Relaxed surfaces of Ti5Os2O2 (I4/mmm)

Miller indices refer to the conventional cell with roughly a = 3.0 Å, c = 24.6 Å. A slab's termination, or an adsorbate's site, needn't be the most stable one. Unless it was free, the lattice is the bulk crystal's, which may come from another functional.

A (001) slab (4 O, 4 Os and 10 Ti atoms), relaxed in RPBE:
18
Lattice="4.3376 0 0 0 4.3376 0 0 0 25.308" pbc="T T F"
O 0 0 7.364
O 2.169 2.169 7.364
Ti 2.169 0 7.78
Ti 0 2.169 7.78
Ti 0 0 9.553
Ti 2.169 2.169 9.553
Os 2.169 0 11.075
Os 0 2.169 11.075
Ti 0 0 12.654
Ti 2.169 2.169 12.654
Os 2.169 0 14.233
Os 0 2.169 14.233
Ti 0 0 15.755
Ti 2.169 2.169 15.755
Ti 2.169 0 17.528
Ti 0 2.169 17.528
O 0 0 17.944
O 2.169 2.169 17.944

A (001) slab with H added as an adsorbate (1 H, 8 O, 8 Os and 20 Ti atoms), relaxed in RPBE with the first 20 atoms held:
37
Lattice="4.3376 4.3376 0 -4.3376 4.3376 0 0 0 25.308" pbc="T T F"
O 0 0 6.114
O -2.169 2.169 6.114
O 2.169 2.169 6.114
O 0 4.338 6.114
Ti 0 2.169 6.53
Ti -2.169 4.338 6.53
Ti 2.169 4.338 6.53
Ti 0 6.506 6.53
Ti 0 0 8.303
Ti -2.169 2.169 8.303
Ti 2.169 2.169 8.303
Ti 0 4.338 8.303
Os 0 2.169 9.825
Os -2.169 4.338 9.825
Os 2.169 4.338 9.825
Os 0 6.506 9.825
Ti 0 0 11.404
Ti -2.169 2.169 11.404
Ti 2.169 2.169 11.404
Ti 0 4.338 11.404
Os 0 2.169 12.973
Os -2.169 4.338 12.984
Os 2.169 4.338 12.984
Os 0 6.506 12.99
Ti 0 0.014 14.499
Ti -2.155 2.169 14.499
Ti 2.155 2.169 14.499
Ti 0 4.324 14.499
Ti -2.169 4.338 16.291
Ti 2.169 4.338 16.291
Ti 0 6.506 16.289
Ti 0 2.169 16.503
O 0 4.385 16.639
O -2.121 6.506 16.639
O 2.121 6.506 16.639
O 0 8.627 16.639
H 0 2.169 18.261

A (001) slab with H added as an adsorbate (1 H, 8 O, 8 Os and 20 Ti atoms), relaxed in RPBE with the first 20 atoms held:
37
Lattice="4.3376 4.3376 0 -4.3376 4.3376 0 0 0 25.308" pbc="T T F"
O 0 0 6.114
O -2.169 2.169 6.114
O 2.169 2.169 6.114
O 0 4.338 6.114
Ti 0 2.169 6.53
Ti -2.169 4.338 6.53
Ti 2.169 4.338 6.53
Ti 0 6.506 6.53
Ti 0 0 8.303
Ti -2.169 2.169 8.303
Ti 2.169 2.169 8.303
Ti 0 4.338 8.303
Os 0 2.169 9.825
Os -2.169 4.338 9.825
Os 2.169 4.338 9.825
Os 0 6.506 9.825
Ti 0 0 11.404
Ti -2.169 2.169 11.404
Ti 2.169 2.169 11.404
Ti 0 4.338 11.404
Os -0.007 2.176 12.974
Os -2.161 4.33 12.974
Os 2.166 4.34 12.991
Os 0.002 6.504 12.991
Ti 0.015 0.015 14.468
Ti -2.154 2.183 14.525
Ti 2.154 2.154 14.468
Ti -0.014 4.323 14.525
Ti 2.143 4.363 16.265
Ti 0.026 6.481 16.265
Ti 0.093 2.076 16.479
O 2.281 2.281 16.536
O 4.225 4.225 16.536
Ti -2.262 4.431 16.479
O 0.021 4.359 16.689
O 2.147 6.485 16.689
H 1.084 1.084 18.018
